Relaxed surfaces of Cu2SbTe2 (Pnma)

Miller indices refer to the conventional cell with roughly a = 20.9 Å, b = 4.3 Å, c = 6.0 Å. A slab's termination, or an adsorbate's site, needn't be the most stable one. Unless it was free, the lattice is the bulk crystal's, which may come from another functional.

A (001) slab (16 Cu, 8 Sb and 16 Te atoms), relaxed in r2SCAN:
40
Lattice="4.2413 0 0 0 21.1151 0 0 0 25.1953" pbc="T T F"
Sb 1.06 20.23 7.157
Te 1.06 12.03 7.393
Te 1.06 17.437 7.457
Cu 1.06 9.671 8.262
Te 3.181 4.122 8.517
Cu 3.181 12.896 8.496
Te 3.181 8.329 8.841
Cu 3.181 16.913 8.799
Sb 3.181 21.057 8.971
Cu 1.06 5.025 9.534
Sb 3.181 10.87 10.133
Cu 3.181 2.222 10.24
Te 3.181 14.784 10.186
Cu 3.181 6.097 10.353
Te 3.181 18.76 10.576
Te 1.06 2.234 11.74
Cu 1.06 14.702 11.662
Te 1.06 6.145 11.862
Cu 1.06 18.783 11.889
Sb 1.06 10.375 12.042
Sb 1.06 20.933 13.154
Cu 1.06 8.225 13.306
Te 1.06 16.703 13.333
Cu 1.06 4.144 13.533
Te 1.06 12.791 13.455
Te 3.181 8.202 14.619
Cu 3.181 16.654 14.842
Te 3.181 4.226 15.009
Cu 3.181 12.779 14.955
Sb 3.181 0.313 15.062
Cu 1.06 15.583 15.662
Sb 3.181 10.499 16.225
Cu 3.181 6.356 16.396
Te 3.181 18.886 16.354
Cu 3.181 2.339 16.699
Te 3.181 14.68 16.678
Cu 1.06 20.229 16.933
Te 1.06 6.88 17.738
Te 1.06 1.473 17.802
Sb 1.06 9.673 18.038

A (001) slab with F added as an adsorbate (32 Cu, 1 F, 16 Sb and 32 Te atoms), relaxed in r2SCAN with the first 40 atoms held:
81
Lattice="8.4826 0 0 0 21.1151 0 0 0 25.1953" pbc="T T F"
Sb 1.06 20.23 5.907
Sb 5.302 20.23 5.907
Te 1.06 12.03 6.143
Te 5.302 12.03 6.143
Te 1.06 17.437 6.207
Te 5.302 17.437 6.207
Cu 1.06 9.671 7.012
Cu 5.302 9.671 7.012
Cu 3.181 12.896 7.246
Cu 7.422 12.896 7.246
Te 3.181 4.122 7.267
Te 7.422 4.122 7.267
Cu 3.181 16.913 7.549
Cu 7.422 16.913 7.549
Te 3.181 8.329 7.591
Te 7.422 8.329 7.591
Sb 3.181 21.057 7.721
Sb 7.422 21.057 7.721
Cu 1.06 5.025 8.284
Cu 5.302 5.025 8.284
Sb 3.181 10.87 8.883
Sb 7.422 10.87 8.883
Te 3.181 14.784 8.936
Te 7.422 14.784 8.936
Cu 3.181 2.222 8.99
Cu 7.422 2.222 8.99
Cu 3.181 6.097 9.103
Cu 7.422 6.097 9.103
Te 3.181 18.76 9.326
Te 7.422 18.76 9.326
Cu 1.06 14.702 10.412
Cu 5.302 14.702 10.412
Te 1.06 2.234 10.49
Te 5.302 2.234 10.49
Te 1.06 6.145 10.612
Te 5.302 6.145 10.612
Cu 1.06 18.783 10.639
Cu 5.302 18.783 10.639
Sb 1.06 10.375 10.792
Sb 5.302 10.375 10.792
Sb 1.06 20.932 11.903
Sb 5.302 20.933 11.901
Cu 5.302 8.218 12.043
Cu 1.06 8.226 12.071
Te 1.06 16.694 12.068
Te 5.302 16.692 12.07
Te 1.06 12.79 12.206
Te 5.302 12.786 12.214
Cu 1.06 4.153 12.267
Cu 5.302 4.156 12.26
Te 3.196 8.189 13.391
Te 7.408 8.189 13.391
Cu 3.182 16.662 13.593
Cu 7.421 16.662 13.593
Te 3.185 4.211 13.715
Te 7.418 4.211 13.715
Cu 3.181 12.848 13.692
Cu 7.422 12.848 13.692
Sb 3.182 0.317 13.81
Sb 7.421 0.317 13.81
Cu 1.06 15.578 14.397
Cu 5.302 15.567 14.396
Sb 3.347 10.539 14.945
Sb 7.257 10.539 14.945
Te 3.181 18.885 15.097
Te 7.422 18.885 15.097
Cu 3.178 6.302 15.164
Cu 7.425 6.302 15.164
Cu 3.183 2.341 15.435
Cu 7.42 2.341 15.435
Te 3.18 14.698 15.452
Te 7.424 14.698 15.452
Cu 1.06 20.23 15.675
Cu 5.302 20.228 15.677
Sb 1.06 9.377 16.334
Te 1.06 1.478 16.541
Te 5.302 1.475 16.545
Te 5.302 6.807 16.527
Te 1.06 6.595 16.581
Sb 5.302 9.58 16.87
F 1.06 10.152 18.099

A (001) slab with F added as an adsorbate (32 Cu, 1 F, 16 Sb and 32 Te atoms), relaxed in r2SCAN with the first 40 atoms held:
81
Lattice="8.4826 0 0 0 21.1151 0 0 0 25.1953" pbc="T T F"
Sb 1.06 20.23 5.907
Sb 5.302 20.23 5.907
Te 1.06 12.03 6.143
Te 5.302 12.03 6.143
Te 1.06 17.437 6.207
Te 5.302 17.437 6.207
Cu 1.06 9.671 7.012
Cu 5.302 9.671 7.012
Cu 3.181 12.896 7.246
Cu 7.422 12.896 7.246
Te 3.181 4.122 7.267
Te 7.422 4.122 7.267
Cu 3.181 16.913 7.549
Cu 7.422 16.913 7.549
Te 3.181 8.329 7.591
Te 7.422 8.329 7.591
Sb 3.181 21.057 7.721
Sb 7.422 21.057 7.721
Cu 1.06 5.025 8.284
Cu 5.302 5.025 8.284
Sb 3.181 10.87 8.883
Sb 7.422 10.87 8.883
Te 3.181 14.784 8.936
Te 7.422 14.784 8.936
Cu 3.181 2.222 8.99
Cu 7.422 2.222 8.99
Cu 3.181 6.097 9.103
Cu 7.422 6.097 9.103
Te 3.181 18.76 9.326
Te 7.422 18.76 9.326
Cu 1.06 14.702 10.412
Cu 5.302 14.702 10.412
Te 1.06 2.234 10.49
Te 5.302 2.234 10.49
Te 1.06 6.145 10.612
Te 5.302 6.145 10.612
Cu 1.06 18.783 10.639
Cu 5.302 18.783 10.639
Sb 1.06 10.375 10.792
Sb 5.302 10.375 10.792
Sb 1.06 20.934 11.905
Sb 5.303 20.934 11.905
Cu 1.095 8.228 12.072
Cu 5.269 8.229 12.072
Te 1.061 16.694 12.056
Te 5.3 16.694 12.056
Te 1.065 12.782 12.222
Te 5.296 12.782 12.223
Cu 1.065 4.153 12.253
Cu 5.298 4.153 12.253
Te 7.423 8.179 13.344
Te 3.182 8.352 13.4
Cu 3.18 16.684 13.583
Cu 7.422 16.679 13.571
Te 3.182 4.249 13.7
Te 7.423 4.207 13.702
Cu 7.422 12.741 13.719
Cu 3.18 12.791 13.732
Sb 3.182 0.342 13.803
Sb 7.423 0.328 13.816
Cu 1.054 15.588 14.38
Cu 5.306 15.588 14.379
Cu 3.183 6.417 15.045
Sb 7.427 10.452 14.995
Cu 7.423 6.323 15.11
Te 3.181 18.904 15.079
Te 7.422 18.888 15.089
Cu 3.182 2.376 15.417
Cu 7.422 2.357 15.438
Sb 3.177 10.77 15.424
Te 3.18 14.731 15.409
Te 7.422 14.678 15.393
Cu 1.056 20.249 15.648
Cu 5.305 20.249 15.648
Te 1.066 6.822 16.432
Te 5.299 6.818 16.436
Te 1.067 1.493 16.525
Te 5.296 1.493 16.525
Sb 0.976 9.589 16.886
Sb 5.384 9.587 16.873
F 3.183 11.931 17.058

A (001) slab (32 Cu, 16 Sb and 32 Te atoms), relaxed in r2SCAN with the first 40 atoms held:
80
Lattice="8.4826 0 0 0 21.1151 0 0 0 25.1953" pbc="T T F"
Sb 1.06 20.23 5.907
Sb 5.302 20.23 5.907
Te 1.06 12.03 6.143
Te 5.302 12.03 6.143
Te 1.06 17.437 6.207
Te 5.302 17.437 6.207
Cu 1.06 9.671 7.012
Cu 5.302 9.671 7.012
Cu 3.181 12.896 7.246
Cu 7.422 12.896 7.246
Te 3.181 4.122 7.267
Te 7.422 4.122 7.267
Cu 3.181 16.913 7.549
Cu 7.422 16.913 7.549
Te 3.181 8.329 7.591
Te 7.422 8.329 7.591
Sb 3.181 21.057 7.721
Sb 7.422 21.057 7.721
Cu 1.06 5.025 8.284
Cu 5.302 5.025 8.284
Sb 3.181 10.87 8.883
Sb 7.422 10.87 8.883
Te 3.181 14.784 8.936
Te 7.422 14.784 8.936
Cu 3.181 2.222 8.99
Cu 7.422 2.222 8.99
Cu 3.181 6.097 9.103
Cu 7.422 6.097 9.103
Te 3.181 18.76 9.326
Te 7.422 18.76 9.326
Cu 1.06 14.702 10.412
Cu 5.302 14.702 10.412
Te 1.06 2.234 10.49
Te 5.302 2.234 10.49
Te 1.06 6.145 10.612
Te 5.302 6.145 10.612
Cu 1.06 18.783 10.639
Cu 5.302 18.783 10.639
Sb 1.06 10.375 10.792
Sb 5.302 10.375 10.792
Sb 1.06 20.935 11.905
Sb 5.302 20.934 11.902
Cu 1.06 8.226 12.055
Cu 5.302 8.226 12.056
Te 1.06 16.693 12.069
Te 5.302 16.692 12.067
Te 1.06 12.791 12.202
Te 5.302 12.79 12.202
Cu 1.06 4.157 12.271
Cu 5.302 4.158 12.272
Te 3.18 8.198 13.368
Te 7.423 8.198 13.368
Cu 3.182 16.662 13.587
Cu 7.422 16.662 13.587
Te 3.181 4.23 13.735
Te 7.422 4.23 13.735
Cu 3.181 12.779 13.7
Cu 7.422 12.779 13.7
Sb 3.182 0.324 13.812
Sb 7.421 0.324 13.812
Cu 1.06 15.586 14.399
Cu 5.302 15.584 14.397
Sb 3.179 10.497 14.971
Sb 7.424 10.497 14.971
Cu 3.185 6.35 15.143
Cu 7.418 6.35 15.143
Te 3.181 18.887 15.094
Te 7.422 18.887 15.094
Cu 3.18 2.347 15.44
Cu 7.423 2.347 15.44
Te 3.181 14.68 15.414
Te 7.422 14.68 15.414
Cu 1.06 20.22 15.677
Cu 5.302 20.233 15.668
Te 1.06 1.468 16.539
Te 5.302 1.475 16.542
Te 1.06 6.879 16.486
Te 5.302 6.877 16.496
Sb 1.06 9.675 16.791
Sb 5.302 9.678 16.787
